Relaxed structures from a DFT study of these cases:
- Zn (P63/mmc)
- pseudomorphic Zn on Al(110)

They can include metastable forms and reference structures, such as a clean host or a free molecule. Learned potentials proposed many of the starting structures, and made any amorphous part.

Whole layers (Al11Zn), relaxed in r2SCAN+rVV10 with the first 3 atoms held:
12
Lattice="2.821 0 0 0 3.9895 0 0 0 36.1" pbc="T T F"
Al 0 0 2
Al 1.411 1.995 3.411
Al 0 0 4.821
Al 1.411 1.995 6.212
Al 0 0 7.644
Al 1.411 1.995 9.065
Al 0 0 10.494
Al 1.411 1.995 11.887
Al 0 0 13.322
Al 1.411 1.995 14.67
Al 0 0 16.241
Zn 1.411 1.995 17.338

Whole layers (Al11Zn), relaxed in PBEsol with the first 3 atoms held:
12
Lattice="2.8386 0 0 0 4.0143 0 0 0 36.3245" pbc="T T F"
Al 0 0 2.012
Al 1.419 2.007 3.432
Al 0 0 4.851
Al 1.419 2.007 6.25
Al 0 0 7.688
Al 1.419 2.007 9.116
Al 0 0 10.552
Al 1.419 2.007 11.949
Al 0 0 13.396
Al 1.419 2.007 14.746
Al 0 0 16.342
Zn 1.419 2.007 17.416

Whole layers (Al11Zn), relaxed in rev-vdW-DF2 with the first 3 atoms held:
12
Lattice="2.8594 0 0 0 4.0438 0 0 0 36.5913" pbc="T T F"
Al 0 0 2.027
Al 1.43 2.022 3.457
Al 0 0 4.887
Al 1.43 2.022 6.292
Al 0 0 7.74
Al 1.43 2.022 9.179
Al 0 0 10.624
Al 1.43 2.022 12.03
Al 0 0 13.483
Al 1.43 2.022 14.845
Al 0 0 16.438
Zn 1.43 2.022 17.58

Whole layers (Al11Zn), relaxed in RPBE with the first 3 atoms held:
12
Lattice="2.8748 0 0 0 4.0656 0 0 0 36.7888" pbc="T T F"
Al 0 0 2.038
Al 1.437 2.033 3.476
Al 0 0 4.913
Al 1.437 2.033 6.329
Al 0 0 7.784
Al 1.437 2.033 9.231
Al 0 0 10.682
Al 1.437 2.033 12.102
Al 0 0 13.556
Al 1.437 2.033 14.94
Al 0 0 16.508
Zn 1.437 2.033 17.721

Whole layers (Al11Zn2), relaxed in PBEsol with the first 3 atoms held:
13
Lattice="2.8386 0 0 0 4.0143 0 0 0 36.3245" pbc="T T F"
Al 0 0 2.012
Al 1.419 2.007 3.432
Al 0 0 4.851
Al 1.419 2.007 6.261
Al 0 0 7.688
Al 1.419 2.007 9.127
Al 0 0 10.548
Al 1.419 2.007 11.982
Al 0 0 13.376
Al 1.419 2.007 14.823
Al 0 0 16.189
Zn 1.42 2.007 17.776
Zn 0.001 0 18.823

Whole layers (Al11Zn2), relaxed in rev-vdW-DF2 with the first 3 atoms held:
13
Lattice="2.8594 0 0 0 4.0438 0 0 0 36.5913" pbc="T T F"
Al 0 0 2.027
Al 1.43 2.022 3.457
Al 0 0 4.887
Al 1.43 2.022 6.306
Al 0 0 7.745
Al 1.43 2.022 9.196
Al 0 0 10.629
Al 1.43 2.022 12.074
Al 0 0 13.476
Al 1.43 2.022 14.935
Al 0 0 16.319
Zn 1.43 2.022 17.916
Zn 0 0 19.04

Whole layers (Al11Zn2), relaxed in RPBE with the first 3 atoms held:
13
Lattice="2.8748 0 0 0 4.0656 0 0 0 36.7888" pbc="T T F"
Al 0 0 2.038
Al 1.437 2.033 3.476
Al 0 0 4.913
Al 1.437 2.033 6.339
Al 0 0 7.787
Al 1.437 2.033 9.244
Al 0 0 10.686
Al 1.437 2.033 12.135
Al 0 0 13.55
Al 1.437 2.033 15.009
Al 0 0 16.413
Zn 1.437 2.033 17.994
Zn 0 0.001 19.202

Whole layers (Al11Zn2), relaxed in r2SCAN+rVV10 with the first 3 atoms held:
13
Lattice="2.821 0 0 0 3.9895 0 0 0 36.1" pbc="T T F"
Al 0 0 2
Al 1.411 1.995 3.411
Al 0 0 4.821
Al 1.411 1.995 6.223
Al 0 0 7.649
Al 1.411 1.995 9.079
Al 0 0 10.504
Al 1.411 1.995 11.915
Al 0 0 13.338
Al 1.411 1.995 14.714
Al 0 0 16.211
Zn 1.411 1.995 17.423
Zn 1.411 0 18.974

Whole layers (Al11Zn2), relaxed in r2SCAN+rVV10 with the first 3 atoms held:
13
Lattice="2.821 0 0 0 3.9895 0 0 0 36.1" pbc="T T F"
Al 0 0 2
Al 1.411 1.995 3.411
Al 0 0 4.821
Al 1.411 1.995 6.223
Al 0 0 7.642
Al 1.411 1.995 9.079
Al 0 0 10.493
Al 1.411 1.995 11.923
Al 0 0 13.3
Al 1.411 1.995 14.758
Al 0 0 16.109
Zn 0 1.995 18.125
Zn 1.411 0 18.493

Whole layers (Al11Zn2), relaxed in r2SCAN+rVV10 with the first 3 atoms held:
13
Lattice="2.821 0 0 0 3.9895 0 0 0 36.1" pbc="T T F"
Al 0 0 2
Al 1.411 1.995 3.411
Al 0 0 4.821
Al 1.411 1.995 6.221
Al 0 0 7.647
Al 1.411 1.995 9.078
Al 0 0 10.492
Al 1.411 1.995 11.922
Al 0 0 13.3
Al 1.411 1.995 14.775
Al 0 0 16.094
Zn 0 1.995 17.701
Zn 0 0 19.164

Whole layers (Al11Zn2), relaxed in r2SCAN+rVV10 with the first 3 atoms held:
13
Lattice="2.821 0 0 0 3.9895 0 0 0 36.1" pbc="T T F"
Al 0 0 2
Al 1.411 1.995 3.411
Al 0 0 4.821
Al 1.409 1.995 6.223
Al 2.818 0 7.647
Al 1.407 1.995 9.079
Al 2.817 0.001 10.499
Al 1.406 1.995 11.923
Al 2.815 0.001 13.317
Al 1.403 1.996 14.748
Al 2.815 0.001 16.124
Zn 1.399 1.996 17.68
Zn 2.809 0.001 18.773

Whole layers (Al11Zn3), relaxed in PBEsol with the first 3 atoms held:
14
Lattice="2.8386 0 0 0 4.0143 0 0 0 36.3245" pbc="T T F"
Al 0 0 2.012
Al 1.419 2.007 3.432
Al 0 0 4.851
Al 1.419 2.007 6.258
Al 0 0 7.686
Al 1.419 2.007 9.117
Al 0 0 10.529
Al 1.419 2.007 11.944
Al 0 0 13.377
Al 1.419 2.007 14.763
Al 2.838 0 16.229
Zn 1.419 2.007 17.451
Zn 2.836 4.014 19.063
Zn 1.416 2.006 20.038

Whole layers (Al11Zn3), relaxed in rev-vdW-DF2 with the first 3 atoms held:
14
Lattice="2.8594 0 0 0 4.0438 0 0 0 36.5913" pbc="T T F"
Al 0 0 2.027
Al 1.43 2.022 3.457
Al 0 0 4.887
Al 1.43 2.022 6.303
Al 0 0 7.739
Al 1.43 2.022 9.181
Al 0 0 10.602
Al 1.43 2.022 12.028
Al 0 0 13.468
Al 1.43 2.022 14.864
Al 0 0 16.337
Zn 1.43 2.022 17.598
Zn 0 4.043 19.221
Zn 1.43 2.021 20.272

Whole layers (Al11Zn3), relaxed in RPBE with the first 3 atoms held:
14
Lattice="2.8748 0 0 0 4.0656 0 0 0 36.7888" pbc="T T F"
Al 0 0 2.038
Al 1.437 2.033 3.476
Al 0 0 4.913
Al 1.437 2.033 6.338
Al 0 0 7.781
Al 1.437 2.033 9.232
Al 0 0 10.661
Al 1.437 2.033 12.1
Al 0 0 13.543
Al 1.437 2.033 14.956
Al 0 0 16.421
Zn 1.437 2.033 17.741
Zn 0 0 19.363
Zn 1.437 2.033 20.507

Whole layers (Al11Zn3), relaxed in r2SCAN+rVV10 with the first 3 atoms held:
14
Lattice="2.821 0 0 0 3.9895 0 0 0 36.1" pbc="T T F"
Al 0 0 2
Al 1.411 1.995 3.411
Al 0 0 4.821
Al 1.411 1.995 6.22
Al 0 0 7.643
Al 1.411 1.995 9.068
Al 0 0 10.476
Al 1.411 1.995 11.887
Al 0 0 13.311
Al 1.411 1.995 14.697
Al 0 0.001 16.146
Zn 1.411 1.996 17.392
Zn 0 0.003 18.983
Zn 1.41 1.998 20

Whole layers (Al11Zn3), relaxed in r2SCAN+rVV10 with the first 3 atoms held:
14
Lattice="2.821 0 0 0 3.9895 0 0 0 36.1" pbc="T T F"
Al 0 0 2
Al 1.411 1.995 3.411
Al 0 0 4.821
Al 1.411 1.995 6.222
Al 0 0 7.642
Al 1.411 1.995 9.071
Al 0 0 10.48
Al 1.411 1.995 11.899
Al 0 0 13.309
Al 1.411 1.995 14.72
Al 0 0 16.115
Zn 1.411 1.995 17.511
Zn 0 0 18.772
Zn 0 1.995 20.292

Whole layers (Al11Zn3), relaxed in r2SCAN+rVV10 with the first 3 atoms held:
14
Lattice="2.821 0 0 0 3.9895 0 0 0 36.1" pbc="T T F"
Al 0 0 2
Al 1.411 1.995 3.411
Al 0 0 4.821
Al 1.411 1.995 6.221
Al 0 0 7.643
Al 1.411 1.995 9.069
Al 0 0 10.481
Al 1.411 1.995 11.886
Al 0 0 13.328
Al 1.411 1.995 14.684
Al 0 0 16.204
Zn 1.411 1.995 17.343
Zn 1.411 0 18.85
Zn 1.411 1.995 20.312

Whole layers (Al11Zn3), relaxed in r2SCAN+rVV10 with the first 3 atoms held:
14
Lattice="2.821 0 0 0 3.9895 0 0 0 36.1" pbc="T T F"
Al 0 0 2
Al 1.411 1.995 3.411
Al 0 0 4.821
Al 1.411 1.995 6.221
Al 0 0 7.645
Al 1.411 1.995 9.07
Al 0 0 10.478
Al 1.411 1.995 11.905
Al 0 0 13.298
Al 1.411 1.995 14.755
Al 0 0 16.084
Zn 0 1.995 17.71
Zn 1.411 0 19.092
Zn 0 1.995 20.276

Whole layers (Al11Zn3), relaxed in r2SCAN+rVV10 with the first 3 atoms held:
14
Lattice="2.821 0 0 0 3.9895 0 0 0 36.1" pbc="T T F"
Al 0 0 2
Al 1.411 1.995 3.411
Al 0 0 4.821
Al 1.411 1.995 6.223
Al 0 0 7.644
Al 1.411 1.995 9.074
Al 0 0 10.482
Al 1.411 1.995 11.912
Al 0 0 13.302
Al 1.411 1.995 14.756
Al 0 0 16.103
Zn 0 1.994 17.837
Zn 1.411 3.989 18.649
Zn 1.411 1.994 20.308

Whole layers (Al11Zn3), relaxed in r2SCAN+rVV10 with the first 3 atoms held:
14
Lattice="2.821 0 0 0 3.9895 0 0 0 36.1" pbc="T T F"
Al 0 0 2
Al 1.411 1.995 3.411
Al 0 0 4.821
Al 1.411 1.995 6.219
Al 0 0 7.642
Al 1.411 1.995 9.068
Al 0 0 10.466
Al 1.411 1.995 11.899
Al 0 0 13.279
Al 1.411 1.995 14.756
Al 0 0 16.042
Zn 0 1.995 17.569
Zn 0 0 19.225
Zn 1.411 1.995 19.867

Whole layers (Al11Zn3), relaxed in r2SCAN+rVV10 with the first 3 atoms held:
14
Lattice="2.821 0 0 0 3.9895 0 0 0 36.1" pbc="T T F"
Al 0 0 2
Al 1.411 1.995 3.411
Al 0 0 4.821
Al 1.411 1.995 6.221
Al 0 0 7.642
Al 1.411 1.995 9.074
Al 0 0 10.472
Al 1.411 1.995 11.912
Al 0 0 13.289
Al 1.411 1.995 14.767
Al 0 0 16.061
Zn 0 1.995 17.609
Zn 0 0 19.041
Zn 0 1.995 20.5

Whole layers (Al11Zn3), relaxed in PBEsol with the first 3 atoms held:
14
Lattice="2.8386 0 0 0 4.0143 0 0 0 36.3245" pbc="T T F"
Al 0 0 2.012
Al 1.419 2.007 3.432
Al 0 0 4.851
Al 1.419 2.007 6.255
Al 2.838 0 7.686
Al 1.418 2.007 9.107
Al 2.837 0 10.534
Al 1.417 2.008 11.925
Al 2.837 0.001 13.391
Al 1.418 2.008 14.731
Al 2.837 0.001 16.288
Zn 1.418 2.008 17.379
Zn 1.417 0.001 19.238
Zn 2.837 2.008 19.696

Whole layers (Al11Zn3), relaxed in rev-vdW-DF2 with the first 3 atoms held:
14
Lattice="2.8594 0 0 0 4.0438 0 0 0 36.5913" pbc="T T F"
Al 0 0 2.027
Al 1.43 2.022 3.457
Al 0 0 4.887
Al 1.43 2.022 6.298
Al 0 0 7.738
Al 1.43 2.022 9.17
Al 0 0 10.603
Al 1.43 2.022 12.005
Al 0 0 13.48
Al 1.43 2.022 14.827
Al 0 0.001 16.39
Zn 1.43 2.023 17.524
Zn 1.43 0.001 19.408
Zn 0 2.023 19.968

Whole layers (Al11Zn3), relaxed in RPBE with the first 3 atoms held:
14
Lattice="2.8748 0 0 0 4.0656 0 0 0 36.7888" pbc="T T F"
Al 0 0 2.038
Al 1.437 2.033 3.476
Al 0 0 4.913
Al 1.437 2.033 6.334
Al 0 0 7.781
Al 1.437 2.034 9.223
Al 0 0.001 10.661
Al 1.437 2.034 12.079
Al 0 0.002 13.553
Al 1.437 2.035 14.922
Al 0 0.002 16.471
Zn 1.437 2.035 17.666
Zn 1.437 0.003 19.558
Zn 0 2.036 20.232

Whole layers (Al11Zn3), relaxed in r2SCAN+rVV10 with the first 3 atoms held:
14
Lattice="2.821 0 0 0 3.9895 0 0 0 36.1" pbc="T T F"
Al 0 0 2
Al 1.411 1.995 3.411
Al 0 0 4.821
Al 1.411 1.995 6.217
Al 0 0 7.645
Al 1.411 1.995 9.06
Al 0 0 10.482
Al 1.411 1.994 11.873
Al 0 0 13.327
Al 1.411 1.994 14.669
Al 0 3.989 16.199
Zn 1.411 1.994 17.325
Zn 1.411 3.989 19.237
Zn 0 1.994 19.646

Whole layers (Al11Zn), relaxed in r2SCAN+rVV10 with the first 3 atoms held:
12
Lattice="2.821 0 0 0 3.9895 0 0 0 36.1" pbc="T T F"
Al 0 0 2
Al 1.411 1.995 3.411
Al 0 0 4.821
Al 1.411 1.995 6.219
Al 0 0 7.652
Al 1.411 1.995 9.075
Al 0 0 10.497
Al 1.411 1.995 11.9
Al 0 0 13.324
Al 1.411 1.995 14.716
Zn 0 0 16.172
Al 1.411 1.995 17.437

Whole layers (Al11Zn), relaxed in PBEsol with the first 3 atoms held:
12
Lattice="2.8386 0 0 0 4.0143 0 0 0 36.3245" pbc="T T F"
Al 0 0 2.012
Al 1.419 2.007 3.432
Al 0 0 4.851
Al 1.419 2.007 6.259
Al 0 0 7.695
Al 1.419 2.007 9.128
Al 0 0 10.556
Al 1.419 2.007 11.966
Al 0 0 13.4
Al 1.419 2.007 14.796
Zn 0 0 16.261
Al 1.419 2.007 17.519

Whole layers (Al11Zn), relaxed in rev-vdW-DF2 with the first 3 atoms held:
12
Lattice="2.8594 0 0 0 4.0438 0 0 0 36.5913" pbc="T T F"
Al 0 0 2.027
Al 1.43 2.022 3.457
Al 0 0 4.887
Al 1.43 2.022 6.303
Al 0 0 7.748
Al 1.43 2.022 9.192
Al 0 0 10.629
Al 1.43 2.022 12.047
Al 0 0 13.493
Al 1.43 2.022 14.901
Zn 0 0 16.388
Al 1.43 2.022 17.673

Whole layers (Al11Zn), relaxed in RPBE with the first 3 atoms held:
12
Lattice="2.8748 0 0 0 4.0656 0 0 0 36.7888" pbc="T T F"
Al 0 0 2.038
Al 1.437 2.033 3.476
Al 0 0 4.913
Al 1.437 2.033 6.339
Al 0 0 7.792
Al 1.437 2.033 9.244
Al 0 0 10.689
Al 1.437 2.033 12.116
Al 0 0 13.569
Al 1.437 2.033 14.986
Zn 0 0 16.502
Al 1.437 2.033 17.779
